Relaxed point defects in Sr2NiScPO3 (P4/nmm)

Each is one defect in a periodic cell, named by the atoms that it adds and removes. Nearby atoms may have rearranged, and its site needn't be the most stable one. Unless it was free, the lattice is the bulk crystal's, which may come from another functional.

One O vacancy (Ni10O29P10Sc10Sr20, net moment 0.7 μB), relaxed in r2SCAN:
79
Lattice="-4.0324 -8.0648 0 -8.0648 4.0324 0 4.0324 0 -15.2449" pbc="T T T"
P -1.008 -5.041 -14.252
P -5.042 -5.017 -14.158
P -5.039 -1.033 -14.161
P -1.01 -0.991 -14.231
P 3.027 -1.028 -14.229
Sr -7.167 -3.016 -12.695
Sr -2.913 -3.033 -12.695
Sr 1.023 -3.025 -12.616
Sr -3.024 1.007 -12.625
Sr 0.993 1.007 -12.615
O -1.098 -7.038 -11.014
O -7.04 -4.908 -11.02
O -3.061 -4.916 -10.991
O -0.918 -3.044 -11.015
O -7.019 -1.134 -10.99
O -3.041 -1.142 -11.02
O 1.008 -1.009 -10.996
O -4.993 1.003 -10.938
O -1.056 1.011 -10.935
Sc -5.052 -5.083 -10.701
Sc -1.008 -5.041 -10.683
Sc -5.029 -0.967 -10.7
Sc -1.008 -1.04 -10.681
Sc -5.041 3.055 -10.683
Sr -2.997 -7.079 -8.985
Sr -7.083 1.028 -8.985
Sr -3.025 1.008 -8.974
Sr -7.117 -3.018 -8.94
Sr -2.965 -3.034 -8.938
O -1.008 -5.04 -8.699
O -5.079 -4.912 -8.739
O -5 -1.131 -8.736
O -1.009 -1.061 -8.695
O -5.041 3.075 -8.698
O -3.046 -7.026 -6.595
O -3.017 -3.053 -6.562
O -7.066 -3.007 -6.564
O -7.033 0.981 -6.594
O -3.024 1.017 -6.598
Sr -5.033 -5.013 -6.274
Sr -1.01 -5.039 -6.251
Sr -5.046 -1.036 -6.27
Sr -1.012 -1.01 -6.245
Sr -5.036 3.02 -6.249
Sc -3.031 -7.051 -4.602
Sc -7.06 -3.023 -4.578
Sc -3.021 -3.028 -4.573
Sc -7.05 1.002 -4.601
Sc -3.023 1.009 -4.6
O -7.06 -5.041 -4.277
O -3.025 -5.043 -4.255
O -9.08 -3.025 -4.273
O -5.042 -3.025 -4.279
O -1.001 -3.026 -4.28
O -7.056 -1.008 -4.26
O -3.021 -1.007 -4.292
O -5.038 1.01 -4.277
O -1.01 1.005 -4.274
O -7.057 3.024 -4.302
Sr -9.079 -5.04 -2.689
Sr -5.044 -5.045 -2.681
Sr -9.071 -1.011 -2.682
Sr -5.039 -1.002 -2.683
Sr -1.002 -1.011 -2.684
P -3.009 -3.019 -1.063
P -3.04 1.002 -1.058
P -11.097 -3.024 -1.021
P -7.049 -3.027 -1.026
P -7.057 1.009 -1.038
Ni -5.07 -7.072 -0.022
Ni -7.08 -5.06 -0.012
Ni -3.002 -5.021 -0.013
Ni -9.073 -3.026 0
Ni -5.012 -3.011 -0.026
Ni -7.078 -1.004 -0.005
Ni -3.023 -1.009 -0.016
Ni -9.075 0.974 -0.002
Ni -5.04 1.042 -0.001
Ni -7.034 3.019 -0.002
